Relaxed structures: Cmc21 Si2N2O(100) on C2/c Nb2O5(100)

1 cell of Si2N2O(100) on 1 of Nb2O5(100), with [001] along [010]; the film is strained by +1.0% and +0.4% in the plane and −0.3% along its normal. The learned potential PET-MAD placed the film on the substrate, for up to three pairs of terminations. DFT then relaxed up to 6 Å on each side of the interface, with the rest of the substrate held and the rest of the film rigid, and the same atoms of each slab alone.

The interface (20 N, 12 Nb, 40 O and 20 Si atoms), relaxed in r2SCAN+rVV10:
92
Lattice="4.868 0 0 0 5.5447 0 0 0 53.76" pbc="T T F"
O 4.728 2.349 6.655
O 0.142 5.122 6.659
O 2.331 2.125 7.441
O 2.537 4.896 7.438
Nb 3.782 0.767 7.457
Nb 1.077 3.539 7.456
O 4.353 0.87 9.247
O 0.513 3.641 9.248
O 2.152 0.005 10.584
O 2.714 2.777 10.584
Nb 3.685 1.32 10.985
Nb 1.184 4.093 10.985
O 0.352 2.2 11.791
O 4.516 4.972 11.791
O 2.786 1.142 12.883
O 2.082 3.915 12.883
Nb 1.259 2.033 13.698
Nb 3.609 4.805 13.698
O 0.276 0.571 14.08
O 4.592 3.344 14.08
O 1.948 2.5 15.42
O 2.92 5.272 15.42
O 4.592 1.657 16.759
O 0.276 4.429 16.759
Nb 3.609 0.195 17.141
Nb 1.259 2.967 17.141
O 2.082 1.086 17.957
O 2.786 3.858 17.957
O 0.376 2.787 19.049
O 4.522 0.055 19.08
Nb 3.71 3.693 19.834
Nb 1.19 0.939 19.906
O 2.745 2.215 20.212
O 2.135 4.984 20.206
O 4.421 4.022 21.544
O 0.722 1.469 21.744
O 2.984 0.417 22.42
Nb 3.808 4.567 23.286
Nb 1.638 1.392 23.403
O 2.767 2.925 23.546
O 0.577 5.139 23.813
O 2.854 0.171 24.84
O 0.534 2.134 24.833
Si 0.294 1.978 26.442
Si 2.72 0.354 26.456
N 3.493 1.855 26.838
N 1.064 0.498 26.889
N 1.054 3.265 27.313
N 3.494 4.616 27.31
Si 2.722 3.116 27.716
Si 0.292 4.761 27.722
O 2.934 2.812 29.298
O 0.498 5.048 29.305
Si 2.684 3.104 30.877
Si 0.251 4.749 30.876
N 1.007 3.236 31.248
N 3.441 4.616 31.247
N 1.008 0.466 31.777
N 3.441 1.844 31.781
Si 2.684 0.331 32.151
Si 0.25 1.977 32.15
O 2.928 0.018 33.725
O 0.498 2.287 33.725
Si 2.684 0.331 35.3
Si 0.251 1.976 35.3
N 1.007 0.464 35.672
N 3.441 1.844 35.67
N 1.008 3.238 36.201
N 3.441 4.616 36.205
Si 2.684 3.103 36.574
Si 0.25 4.749 36.574
O 2.928 2.79 38.149
O 0.498 5.059 38.148
Si 2.684 3.104 39.724
Si 0.251 4.749 39.723
N 1.007 3.236 40.095
N 3.441 4.616 40.093
N 1.008 0.466 40.624
N 3.441 1.844 40.628
Si 2.684 0.331 40.998
Si 0.25 1.977 40.997
O 2.949 0.048 42.576
O 0.469 2.284 42.572
Si 0.296 1.924 44.147
Si 2.684 0.315 44.159
N 1.023 0.429 44.494
N 3.485 1.815 44.562
N 1.039 3.227 44.988
Si 2.681 3.186 45.044
N 3.5 4.616 45.028
Si 0.321 4.782 45.625
O 0.567 4.969 47.112

The strained slab of Cmc21 Si2N2O(100) alone (20 N, 10 O and 20 Si atoms), relaxed in r2SCAN+rVV10:
50
Lattice="4.868 0 0 0 5.5447 0 0 0 35.84" pbc="T T F"
O 3.006 0.043 6.771
Si 2.746 0.301 8.241
N 1.06 0.485 8.842
Si 0.234 1.91 8.795
N 3.461 1.868 8.851
N 1.046 3.281 9.281
N 3.449 4.668 9.399
Si 2.724 3.163 9.711
Si 0.247 4.777 9.701
O 2.897 2.777 11.284
O 0.534 5.035 11.284
Si 2.682 3.1 12.858
Si 0.249 4.745 12.857
N 1.005 3.233 13.229
N 3.439 4.613 13.227
N 1.006 0.462 13.758
N 3.439 1.84 13.762
Si 2.682 0.327 14.132
Si 0.248 1.973 14.131
O 2.926 0.014 15.706
O 0.496 2.283 15.706
Si 2.682 0.328 17.281
Si 0.249 1.973 17.28
N 1.005 0.46 17.652
N 3.439 1.84 17.651
N 1.006 3.234 18.182
N 3.439 4.613 18.185
Si 2.682 3.1 18.555
Si 0.248 4.745 18.554
O 2.926 2.786 20.129
O 0.496 5.055 20.129
Si 2.682 3.1 21.704
Si 0.249 4.745 21.704
N 1.005 3.233 22.076
N 3.439 4.613 22.074
N 1.006 0.462 22.605
N 3.439 1.84 22.609
Si 2.682 0.327 22.978
Si 0.248 1.973 22.978
O 2.947 0.045 24.557
O 0.467 2.28 24.552
Si 2.682 0.311 26.139
Si 0.295 1.92 26.128
N 1.021 0.425 26.475
N 3.483 1.811 26.543
N 1.037 3.223 26.969
Si 2.679 3.182 27.025
N 3.498 4.612 27.009
Si 0.32 4.778 27.606
O 0.565 4.965 29.093
